Relaxed structures: amorphous Al51Zr30La19 oxide

A learned potential made each cell by melting and quenching, and DFT then relaxed it at 0 K.

A cell of the glass, with its volume free (Al19La7O61Zr11), relaxed in r2SCAN+rVV10:
98
Lattice="10.684 0 0 0 10.684 0 0 0 10.684" pbc="T T T"
Al 9.625 6.769 0.135
Al 0.477 0.96 0.343
O 8.989 5.144 0.27
O 2.397 7.912 0.433
O 3.862 10.196 0.39
O 1.67 4.999 0.48
O 4.403 5.388 0.509
O 9.506 0.366 0.642
Al 4.455 1.134 0.742
O 3.414 2.499 0.712
La 7.487 1.956 1.183
O 0.646 2.52 1.22
Al 2.162 3.504 1.262
O 1.292 10.532 1.504
Al 2.699 9.387 1.568
O 10.222 7.054 1.809
O 5.645 0.894 1.989
O 6.561 4.092 2.036
La 5.962 9.168 2.141
Zr 10.374 9.168 2.075
Zr 1.546 6.281 2.19
Zr 4.947 5.181 2.47
O 3.711 6.965 2.456
O 8.409 9.377 2.498
O 2.869 4.301 2.699
O 1.559 8.34 2.727
Al 10.63 2.962 2.789
O 8.934 2.642 3.002
O 0.261 4.692 2.971
La 8.486 5.449 3.053
O 3.645 9.567 3.138
O 6.3 6.497 3.453
Al 3.034 7.952 3.932
O 1.09 2.407 3.974
O 10.358 9.463 4.112
O 2.004 6.34 4.227
O 6.664 9.633 4.275
Al 8.446 9.793 4.284
Zr 1.864 4.346 4.642
O 4.823 4.718 4.556
La 1.777 0.319 4.654
Al 8.274 2.432 4.67
O 3.941 1.321 4.891
O 9.726 6.581 4.893
O 8.826 0.76 4.996
O 8.508 4.135 5.124
O 4.396 7.719 5.119
Al 5.522 6.368 5.165
O 6.641 2.193 5.274
O 2.207 8.72 5.463
Zr 4.795 2.975 5.578
La 5.021 10.102 5.668
Zr 0.148 8.023 5.851
O 0.403 4.113 6.007
O 8.617 9.141 5.973
O 2.828 3.48 6.15
O 7.032 6.514 6.257
Zr 9.539 5.271 6.529
Al 9.443 0.166 6.611
O 0.267 10 6.706
O 1.273 6.622 6.816
O 4.704 5.981 6.873
O 2.137 1.035 7.005
O 9.909 1.889 7.031
Al 7.915 7.912 6.999
Zr 3.176 7.379 7.092
Zr 1.089 2.766 7.45
O 5.63 3.595 7.394
O 9.454 7.196 7.433
Al 6.328 5.305 7.514
O 5.892 0.334 7.595
La 7.445 2.032 7.815
O 4.309 8.932 7.793
O 8.063 4.629 7.889
Al 1.356 10.524 8.029
O 8.706 10.617 8.229
O 7.033 8.451 8.444
O 1.846 8.925 8.465
O 10.529 4.3 8.601
O 2.251 3.717 8.847
O 2.868 6.395 9.068
O 6.15 5.71 9.198
Zr 5.286 10.022 9.217
O 0.907 0.918 9.346
Al 1.344 5.183 9.364
La 4.428 3.779 9.492
Al 8.95 4.262 9.46
O 0.288 6.573 9.69
Al 6.639 7.261 9.729
O 8.191 2.739 9.837
Al 1.218 8.033 9.77
O 5.298 1.491 9.886
Zr 8.65 9.677 9.928
O 5.199 7.984 10.442
Al 3.791 6.9 10.539
O 10.452 8.78 10.549
O 6.876 10.174 10.622
O 8.09 7.654 10.651

A cell of the glass, with its volume free (Al19La7O61Zr11), relaxed in r2SCAN+rVV10:
98
Lattice="10.931 0 0 0 10.931 0 0 0 10.931" pbc="T T T"
O 0.089 10.595 0.025
O 1.771 2.261 0.284
O 7.079 3.99 0.254
O 0.212 5.05 0.327
O 3.025 6.175 0.341
Zr 9.208 4.194 0.375
O 5.762 6.807 0.376
O 8.449 8.161 0.408
O 3.855 10.145 0.736
O 1.313 8.632 0.844
O 6.552 1.437 1.049
Zr 10.324 7.196 0.953
Al 4.918 0.657 1.144
La 8.206 10.429 1.062
Al 1.752 5.311 1.164
O 9.011 5.856 1.673
La 3.573 8.046 1.728
Al 6.85 3.041 1.758
O 8.633 3.043 2.038
Zr 0.531 10.169 2.041
O 9.928 0.568 2.227
O 4.019 1.77 2.195
Zr 1.952 2.399 2.256
O 2.637 4.279 2.282
O 1.042 6.451 2.334
O 10.109 8.642 2.346
O 1.966 0.41 2.71
O 5.462 10.577 2.71
La 7.149 6.049 2.936
O 6.071 3.983 3.015
Al 9.513 1.992 3.14
O 5.443 7.699 3.34
O 0.161 2.735 3.419
O 7.871 9.382 3.403
Al 6.19 9.317 3.697
Zr 3.776 0.419 3.796
O 3.28 9.346 3.788
Al 1.321 6.218 4.053
O 8.335 1.617 4.347
O 0.401 9.89 4.294
O 2.949 6.945 4.393
Zr 9.532 8.7 4.379
O 2.882 2.198 4.477
La 3.912 4.302 4.501
O 8.592 6.896 4.639
O 1.491 4.69 4.817
O 0.301 7.404 4.822
Al 0.201 3.528 5.055
Al 4.6 7.61 5.073
Zr 1.853 8.844 5.21
O 5.27 0.687 5.334
O 9.689 4.394 5.316
O 5.757 9.095 5.387
Zr 6.896 1.866 5.625
O 5.259 6.077 5.619
O 2.933 10.791 5.912
O 5.915 3.533 6.043
Al 9.236 5.899 5.97
O 0.495 2.22 6.239
O 9.338 9.128 6.362
Al 4.629 10.13 6.354
Zr 2.342 1.806 6.531
O 3.744 8.448 6.511
O 3.136 3.637 6.805
Al 6.098 5.088 6.769
O 7.777 5.56 6.905
O 1.341 8.253 7.114
O 7.559 1.314 7.352
O 10.049 6.68 7.422
Al 10.553 8.4 7.443
O 5.249 10.498 7.945
Al 2.899 7.947 8.047
La 7.732 9.887 8.061
Al 2.45 4.54 8.162
O 3.059 6.184 8.235
O 0.762 4.575 8.463
O 2.229 1.542 8.575
O 6.033 5.169 8.587
Al 7.686 6 8.601
O 10.512 9.656 8.666
Al 10.665 5.865 8.949
O 7.328 7.657 8.893
La 10.722 1.182 9.239
O 2.375 9.313 9.219
O 4.408 7.936 9.256
La 6.93 2.2 9.551
O 3.487 3.955 9.559
O 9.016 5.47 9.602
Zr 4.313 9.975 9.698
O 8.309 0.318 9.768
Zr 4.458 5.955 9.868
O 0.122 7.383 9.873
Al 3.049 2.277 9.976
O 9.275 2.737 9.973
Al 0.767 9.142 10.032
O 4.506 1.269 10.299
O 6.225 9.608 10.523
Al 6.874 7.962 10.569

A cell of the glass, with its volume free (Al19La7O61Zr11), relaxed in r2SCAN+rVV10:
98
Lattice="10.79 0 0 0 10.79 0 0 0 10.79" pbc="T T T"
O 9.821 0.176 0.197
Al 6.137 4.567 0.188
O 0.145 8.379 0.263
O 7.156 10.046 0.402
Al 0.711 0.571 0.52
O 0.124 4.963 0.465
Zr 8.957 9.075 0.542
O 0.91 2.27 0.592
O 7.801 4.289 0.663
O 4.005 0.904 0.936
Al 4.921 2.449 1.201
O 3.344 3.405 1.281
Al 2.938 7.387 1.522
O 7.947 7.471 1.535
O 3.547 9.028 1.669
O 6.591 1.943 1.909
O 5.653 4.168 1.896
O 1.19 10.389 1.901
O 4.401 6.548 1.981
Al 0.584 8.713 1.991
La 5.822 8.706 2.026
Al 10.534 4.404 2.073
O 9.409 3.028 2.185
Al 7.49 3.658 2.363
O 1.576 7.435 2.621
O 9.771 8.875 2.678
Zr 3.12 10.682 2.749
Al 2.734 3.427 2.911
O 1.228 4.217 2.947
O 9.924 5.678 3.119
Al 8.593 6.804 3.058
O 7.375 5.384 3.224
O 5.047 10.707 3.217
O 8.73 0.446 3.531
O 2.591 1.779 3.471
Zr 5.306 5.563 3.52
Al 9.422 2.017 3.658
Zr 6.61 1.001 3.908
O 7.813 2.84 4.004
O 3.681 4.368 4.12
O 7.079 9.547 4.105
Al 8.902 9.459 4.181
O 5.538 7.371 4.396
La 1.144 5.963 4.627
O 2.277 10.215 4.609
O 8.652 7.561 4.659
O 10.744 2.066 4.794
O 5.29 2.155 4.934
Zr 1.708 1.315 5.279
La 8.309 4.719 5.414
O 5.766 4.922 5.541
O 2.957 7.191 5.525
Al 4.503 3.571 5.628
O 0.488 7.934 5.734
Al 6.447 9.403 5.762
Al 4.614 7.474 5.892
O 9.347 9.989 5.853
O 6.752 0.382 6.01
O 2.981 2.62 6.096
O 4.701 9.247 6.166
O 10.495 4.829 6.262
Zr 2.049 8.789 6.452
O 8.644 2.613 6.604
Zr 8.592 0.697 7.002
O 2.163 0.104 7.066
La 4.574 0.878 7.057
La 9.375 7.812 7.12
O 7.124 8.841 7.289
O 4.952 6.65 7.416
O 5.139 3.657 7.5
O 7.8 5.698 7.465
Al 6.082 5.282 7.561
Zr 10.399 3.336 7.677
O 10.539 1.182 7.852
O 2.615 7.858 8.271
O 0.474 9.17 8.256
Al 0.977 0.048 8.392
O 7.61 0.47 8.743
O 1.238 3.537 8.737
O 10.726 6.627 8.824
O 3.541 1.953 9.044
Al 4.417 3.434 9.086
O 4.779 10.439 9.108
O 9.164 3.513 9.196
Zr 6.573 9.376 9.248
Zr 4.057 6.794 9.329
O 5.987 5.439 9.476
Al 1.082 7.819 9.478
O 8.404 8.269 9.584
O 3.475 4.798 9.666
La 8.964 5.773 9.927
O 1.815 0.079 9.962
Al 3.573 0.529 10.064
O 5.374 8.015 10.216
O 5.596 2.968 10.376
La 8.213 1.836 10.623
Zr 1.707 3.888 10.59
O 2.432 7.113 10.646

A cell of the glass, with its volume free (Al19La7O63Zr12), relaxed in r2SCAN+rVV10:
101
Lattice="10.8421 0 0 0 10.8421 0 0 0 10.8421" pbc="T T T"
O 1.511 4.611 0
O 10.374 2.339 0.169
O 9.159 9.856 0.167
O 1.873 7.702 0.317
Al 8.736 2.574 0.831
Zr 5.179 5.331 0.768
O 5.389 9.511 0.882
O 3.252 1.123 1.099
O 10.077 7.748 1.184
O 5.302 3.436 1.405
Al 6.561 8.294 1.372
O 7.852 1.178 1.457
Al 0.879 7.318 1.648
Al 1.775 4.565 1.725
Al 9.387 5.655 1.657
La 3.302 9.606 1.666
Al 9.587 9.36 1.848
O 3.257 5.539 1.904
O 8.805 3.939 1.984
O 6.365 6.624 1.951
O 0.222 10.46 1.973
O 0.357 5.629 2.067
O 7.746 9.171 2.429
Zr 4.204 2.236 2.492
O 2.124 3.148 2.667
O 5.181 0.514 2.874
O 8.716 6.413 3.143
O 1.791 7.584 3.132
Zr 7.146 0.482 3.26
O 4.523 8.283 3.351
Al 6.945 6.115 3.649
O 9.94 9.081 3.637
O 9.324 1.189 3.73
Zr 3.575 6.527 3.747
Al 10.674 10.788 3.808
O 6.883 2.35 4.049
O 5.279 5.368 3.961
Zr 8.868 3.174 4.057
O 10.766 3.857 4.064
Al 1.3 2.763 4.189
Al 8.351 8.583 4.333
O 1.195 1.002 4.406
O 4.096 2.822 4.415
La 0.026 6.336 4.515
O 6.822 7.612 4.702
O 7.602 4.834 4.856
O 7.739 10.175 4.853
Al 5.258 8.517 4.962
O 2.441 5.52 5.184
Zr 5.647 3.628 5.289
O 5.238 10.067 5.679
O 4.072 7.451 5.753
O 9.203 7.703 5.776
O 10.572 10.403 5.825
O 8.993 2.799 6.018
O 1.557 2.96 5.983
O 1.155 7.558 6.224
Al 2.633 4.232 6.422
Zr 1.211 0.929 6.624
O 10.176 5.196 6.598
La 8.435 0.631 6.677
O 6.151 2.135 6.732
Zr 8.033 5.984 6.713
Al 2.7 6.918 6.703
O 4.265 3.987 6.809
O 3.111 0.845 7.144
Zr 10.607 8.741 7.075
Zr 5.059 0.374 7.247
O 6.156 5.76 7.155
Al 9.796 3.452 7.43
O 2.083 5.416 7.713
O 10.482 1.695 7.779
O 1.35 9.923 7.852
Al 0.322 5.659 7.98
O 8.282 4.348 8.075
O 6.939 10.793 8.218
O 8.138 7.233 8.289
O 2.991 7.631 8.361
O 4.596 9.606 8.45
Al 2.87 9.416 8.639
O 9.595 9.569 8.584
La 5.58 3.551 8.689
O 10.797 4.13 8.773
O 0.022 7.18 8.753
La 5.778 7.53 8.766
O 4.807 1.407 9.454
O 1.837 2.004 9.615
Al 8.129 4.675 9.817
O 3.976 4.703 9.964
Zr 2.693 6.278 9.958
Zr 9.171 7.967 9.958
Al 0.724 3.253 10.069
O 6.52 5.35 10.067
La 0.177 0.155 10.188
Al 3.233 1.142 10.185
O 2.599 10.279 10.156
O 7.803 2.989 10.254
La 6.719 0.102 10.442
O 7.24 8.17 10.574
O 9.125 5.776 10.741
O 4.404 7.085 10.689

A cell of the glass, with its volume free (Al19La7O61Zr11), relaxed in r2SCAN+rVV10:
98
Lattice="10.6628 0 0 0 10.6628 0 0 0 10.6628" pbc="T T T"
O 9.131 6.106 0.34
O 2.182 0.651 0.393
O 10.349 9.849 0.617
O 5.439 8.981 0.739
O 3.622 4.322 0.79
O 0.813 5.185 0.785
Al 7.445 5.946 0.763
O 5.404 2.269 1.052
O 3.058 7.036 1.147
Zr 3.321 2.201 1.205
O 6.814 4.31 1.171
Al 2.403 5.405 1.399
Al 0.825 8.653 1.372
O 9.08 1.642 1.519
Zr 0.547 0.882 1.581
Al 10.227 6.026 1.712
La 6.313 0.091 1.877
O 7.265 6.978 2.191
O 1.657 2.559 2.344
Al 5.69 3.582 2.43
O 0.107 7.501 2.433
O 1.642 9.781 2.48
La 4.931 7.213 2.59
O 3.922 0.643 2.888
O 3.938 3.286 3.122
O 1.893 5.192 3.062
O 9.335 5.425 3.122
Al 9.067 1.627 3.234
O 5.759 5.022 3.406
O 6.143 2.186 3.516
O 0.006 0.985 3.604
O 8.047 0.294 3.749
Al 8.138 6.681 3.678
O 5.248 9.239 3.736
Al 2.245 3.587 3.852
O 2.737 7.704 4.044
Zr 3.032 9.686 4.039
Al 4.343 1.864 4.148
O 8.566 2.877 4.336
Al 1.718 6.328 4.392
O 7.922 8.148 4.622
O 2.662 2.108 4.946
Zr 9.572 4.498 5.01
Al 0.934 1.423 5.137
O 0.685 3.388 5.057
Al 6.081 5.292 5.055
O 5.282 6.853 5.082
O 7.815 5.632 5.162
La 9.654 9.569 5.226
Zr 7.157 1.464 5.251
O 0.105 6.387 5.265
O 2.598 5.007 5.372
O 1.614 10.349 5.434
O 5.172 1.337 5.626
Zr 6.04 8.665 5.654
O 10.007 1.178 6.024
O 4.066 9.217 6.052
O 7.319 10.264 6.171
O 5.742 4.529 6.561
Al 1.834 3.867 6.714
O 1.672 7.813 6.946
O 9.246 4.069 6.989
Al 0.373 6.678 7.017
La 3.786 6.267 7.053
O 7.622 1.985 7.187
Al 9.583 2.298 7.326
Zr 2.616 9.549 7.43
O 6.111 7.561 7.506
O 9.344 9.447 7.529
O 1.121 5.241 7.556
O 0.77 2.684 7.697
O 3.361 3.896 7.682
O 2.906 0.817 7.827
La 4.856 2.031 7.817
La 7.304 5.353 8.045
Zr 7.802 0.054 8.227
O 9.834 6.9 8.288
O 5.829 10.348 8.502
O 0.972 9.995 8.693
O 9.535 1.222 8.801
O 3.69 8.445 8.974
Zr 1.389 1.288 9.158
O 5.533 3.835 9.331
Zr 10.02 8.755 9.324
O 3.152 5.875 9.361
La 10.538 4.689 9.475
Zr 5.909 8.517 9.495
Al 3.743 4.222 9.579
O 7.965 9.169 9.673
O 3.028 2.588 9.813
O 8.358 3.628 9.795
O 6.531 6.571 10.045
Al 2.768 7.415 10.099
O 7.296 1.382 10.196
Al 9.019 2.003 10.377
O 1.091 7.907 10.378
Al 6.644 3.082 10.515
O 0.173 2.307 10.579

A cell of the glass, with its volume free (Al19La7O61Zr11), relaxed in r2SCAN+rVV10:
98
Lattice="10.6743 0 0 0 10.6743 0 0 0 10.6743" pbc="T T T"
O 5.333 3.724 0.249
Zr 7.281 0.88 0.29
La 7.522 4.811 0.627
Al 10.13 10.508 0.607
O 1.905 3.68 0.694
O 10.463 8.851 0.969
O 0.779 0.919 1.077
O 3.849 1.329 1.222
O 0.409 6.355 1.317
O 8.663 0.062 1.541
Al 4.202 10.252 1.509
Zr 0.172 4.336 1.6
O 7.205 7.58 1.691
O 6.671 1.878 1.907
Zr 9.325 7.512 2.023
Zr 4.855 2.961 2.118
O 3.83 4.779 2.391
La 2.518 7.203 2.39
O 2.788 9.632 2.377
O 10.023 2.679 2.519
O 8.947 5.377 2.568
O 5.573 9.98 2.622
O 4.808 7.263 2.733
Al 0.715 1.598 2.753
O 6.396 4.448 2.784
Al 6.41 8.039 3.253
O 2.132 2.338 3.372
O 1.117 4.996 3.404
Al 5.142 5.676 3.493
O 8.22 8.761 3.537
La 8.367 0.991 3.562
O 0.342 0.263 3.91
Al 7.781 4.991 3.99
O 10.349 7.456 4.133
O 4.598 2.914 4.207
O 6.722 6.409 4.221
Zr 2.192 9.987 4.275
Al 5.399 10.362 4.347
Zr 2.676 3.971 4.495
Al 0.12 5.805 4.628
O 2.356 8.1 4.645
O 6.466 0.944 4.856
O 4 5.518 4.883
O 5.918 8.801 4.901
O 3.847 0.11 5.002
Al 9.119 8.439 4.999
O 7.378 3.488 5.135
O 9.212 5.216 5.24
O 9.712 2.016 5.253
Al 5.877 2.533 5.317
Al 10.568 0.593 5.797
O 1.436 5.436 5.773
O 9.255 10.004 5.836
Al 8.659 2.924 6.276
O 2.225 3.04 6.303
O 8.259 7.55 6.295
O 1.429 10.394 6.277
Al 6.572 8.193 6.391
La 3.145 7.086 6.613
O 5.285 2.382 6.935
Al 8.866 5.926 6.899
O 5.484 7.082 7.129
La 3.333 1.079 7.2
O 9.769 3.693 7.4
Zr 1.085 4.324 7.507
O 6.759 9.535 7.537
O 10.432 0.803 7.626
O 8.039 1.829 7.585
O 10.414 6.097 7.657
O 7.6 5.211 7.857
Zr 8.564 10.413 7.946
Al 0.83 9.968 8.035
O 4.154 9.467 8.102
O 1.8 8.442 8.205
Al 6.108 5.96 8.273
O 4.931 4.717 8.476
O 2.207 5.545 8.562
O 9.979 9.149 8.571
Zr 5.719 2.862 8.86
O 0.964 2.748 9.031
Zr 9.569 2.588 9.088
Al 5.61 9.807 9.056
O 3.721 2.361 9.194
O 1.956 0.004 9.328
O 5.939 0.852 9.358
Al 3.022 9.057 9.492
La 0.311 7.153 9.64
O 9.208 0.662 9.902
O 6.109 6.64 9.918
O 7.577 2.742 10.021
O 7.123 9.451 10.071
La 3.647 5.324 10.363
Zr 2.248 1.866 10.469
O 9.754 4.086 10.545
O 8.759 6.939 10.645
O 2.701 7.592 10.574
Al 7.209 7.803 10.64
O 4.438 9.608 10.566
